Relaxed structures: GaAlTe3

In GaAlTe3, a fraction x of the Te atoms was replaced by Se. Every composition used one cell of 10 atoms with 6 of these sites, and the atoms and the lattice relaxed.

GaAlTe3 (Cc), relaxed in HSE06 (VASP):
{"group": "Cc", "cell": {"a": 7.293, "b": 12.829, "c": 7.25, "beta": 108.37}, "sites": [["Al", "4a", 0.4702, 0.4137, 0.9942], ["Ga", "4a", 0.0004, 0.25, 0.9987], ["Te", "4a", 0.1024, 0.4145, 0.8542], ["Te", "4a", 0.1116, 0.2592, 0.3862], ["Te", "4a", 0.1321, 0.077, 0.8785]]}

GaAlTe3 (Cc), relaxed in PBEsol (VASP):
{"group": "Cc", "cell": {"a": 7.197, "b": 12.576, "c": 7.18, "beta": 108.55}, "sites": [["Al", "4a", 0.4707, 0.4119, 0.9942], ["Ga", "4a", 0.499, 0.2507, 0.5002], ["Te", "4a", 0.0961, 0.4171, 0.8464], ["Te", "4a", 0.1074, 0.268, 0.3893], ["Te", "4a", 0.1435, 0.0763, 0.8818]]}

GaAlTe3 (Cc), relaxed in r2SCAN (VASP):
{"group": "Cc", "cell": {"a": 7.301, "b": 12.827, "c": 7.264, "beta": 108.42}, "sites": [["Al", "4a", 0.4705, 0.4137, 0.994], ["Ga", "4a", 0, 0.2501, 0.9986], ["Te", "4a", 0.1021, 0.4149, 0.8547], ["Te", "4a", 0.1114, 0.2598, 0.386], ["Te", "4a", 0.1326, 0.0772, 0.8785]]}

Ga2Al2Te5Se (P1), relaxed in HSE06 (VASP):
10
Lattice="3.6443 -6.3175 0.0167 3.6035 6.2941 0.0235 -2.2162 0.0109 6.7553" pbc="T T T"
Ga 3.613 -3.155 0.045
Te 5.981 0.915 0.844
Te 2.544 3.034 0.778
Te 2.537 -1.036 0.996
Ga 2.483 3.218 3.427
Al 2.698 -5.323 3.465
Te 1.469 -3.061 4.149
Se 5.062 -0.996 4.28
Te 1.421 1.097 4.412
Al 1.612 5.227 6.708

Ga2Al2Te5Se (P1), relaxed in PBEsol (VASP):
10
Lattice="3.5909 -6.2084 0.0113 3.5513 6.1857 0.0128 -2.1986 0.0078 6.6963" pbc="T T T"
Ga 3.568 -3.113 0.032
Te 2.543 2.881 0.744
Te 5.815 0.889 0.805
Te 2.52 -0.991 1.034
Al 2.648 -5.214 3.429
Ga 2.454 3.174 3.377
Te 1.485 -2.906 4.092
Se 4.9 -0.97 4.206
Te 1.428 1.045 4.411
Al 1.566 5.116 6.636

Ga2Al2Te5Se (P1), relaxed in r2SCAN (VASP):
10
Lattice="3.6444 -6.3218 0.0144 3.6046 6.2989 0.0182 -2.2238 0.0091 6.7693" pbc="T T T"
Ga 3.616 -3.158 0.047
Te 5.977 0.918 0.838
Te 2.547 3.035 0.778
Te 2.538 -1.036 0.995
Ga 2.482 3.22 3.433
Al 2.689 -5.33 3.47
Te 1.469 -3.058 4.161
Se 5.051 -0.997 4.281
Te 1.423 1.091 4.408
Al 1.601 5.232 6.713

Ga2Al2Te3Se3 (P1), relaxed in PBEsol (VASP):
10
Lattice="3.4707 -6.1057 0.004 3.4616 6.1005 0.0031 -2.1498 0.0014 6.473" pbc="T T T"
Te 5.625 0.955 0.728
Se 2.468 2.953 0.725
Te 2.474 -0.948 1.023
Ga 2.45 3.09 3.212
Al 2.478 -5.068 3.347
Se 1.389 -2.972 3.968
Se 4.719 -0.994 4.023
Te 1.394 1.002 4.256
Ga 1.399 -3.019 6.456
Al 1.464 4.979 6.454

Ga2Al2Te3Se3 (P1), relaxed in r2SCAN (VASP):
10
Lattice="3.5139 -6.2049 0.0007 3.5028 6.1985 0.0039 -2.1783 0.004 6.5359" pbc="T T T"
Te 5.759 0.97 0.751
Se 2.463 3.086 0.754
Te 2.485 -1.002 0.986
Ga 2.467 3.14 3.248
Al 2.507 -5.158 3.377
Se 1.369 -3.101 4.025
Se 4.844 -1.009 4.08
Te 1.387 1.057 4.253
Ga 1.403 -3.066 6.519
Al 1.478 5.07 6.517

Ga2Al2TeSe5 (P1), relaxed in HSE06 (VASP):
10
Lattice="3.4646 -6.0436 0.0195 3.3884 6.0001 -0.0005 -2.1134 0.0025 6.3609" pbc="T T T"
Ga 3.472 -3.063 0.019
Al 3.524 4.988 0.027
Se 2.394 2.946 0.716
Se 5.727 0.889 0.794
Te 2.461 -0.965 1.015
Al 2.586 -5.024 3.217
Ga 2.341 2.967 3.179
Se 1.338 -3.053 3.921
Se 4.735 -0.989 3.977
Se 1.276 1.079 4.078

Ga2Al2TeSe5 (P1), relaxed in PBEsol (VASP):
10
Lattice="3.4109 -5.9466 0.0144 3.3562 5.9154 -0.0031 -2.0939 0.0001 6.3163" pbc="T T T"
Ga 3.433 -3.017 0.015
Al 3.477 4.909 0.021
Se 2.406 2.822 0.691
Se 5.581 0.888 0.765
Te 2.444 -0.913 1.042
Al 2.543 -4.935 3.191
Ga 2.328 2.927 3.151
Se 1.354 -2.913 3.875
Se 4.599 -0.961 3.921
Se 1.291 1.025 4.084

Ga2Al2TeSe5 (P1), relaxed in r2SCAN (VASP):
10
Lattice="3.4537 -6.0303 0.0129 3.39 5.9939 0.0008 -2.1155 0.0046 6.3678" pbc="T T T"
Ga 3.47 -3.053 0.016
Al 3.516 4.983 0.024
Se 2.401 2.935 0.721
Se 5.713 0.899 0.791
Te 2.458 -0.952 1.004
Al 2.573 -5.013 3.215
Ga 2.34 2.964 3.187
Se 1.336 -3.035 3.922
Se 4.713 -0.98 3.974
Se 1.278 1.072 4.083

GaAlSe3 (Cc), relaxed in HSE06 (VASP):
{"group": "Cc", "cell": {"a": 6.726, "b": 11.868, "c": 6.677, "beta": 108.19}, "sites": [["Al", "4a", 0.4692, 0.415, 0.9942], ["Ga", "4a", 0.0018, 0.2517, 0.9989], ["Se", "4a", 0.1072, 0.4131, 0.8576], ["Se", "4a", 0.1145, 0.2537, 0.3855], ["Se", "4a", 0.124, 0.0773, 0.8756]]}

GaAlSe3 (Cc), relaxed in r2SCAN (VASP):
{"group": "Cc", "cell": {"a": 6.712, "b": 11.821, "c": 6.676, "beta": 108.32}, "sites": [["Al", "4a", 0.4698, 0.4151, 0.9941], ["Ga", "4a", 0.0012, 0.2522, 0.9985], ["Se", "4a", 0.1063, 0.4144, 0.8577], ["Se", "4a", 0.1134, 0.2549, 0.3855], ["Se", "4a", 0.126, 0.0776, 0.8759]]}
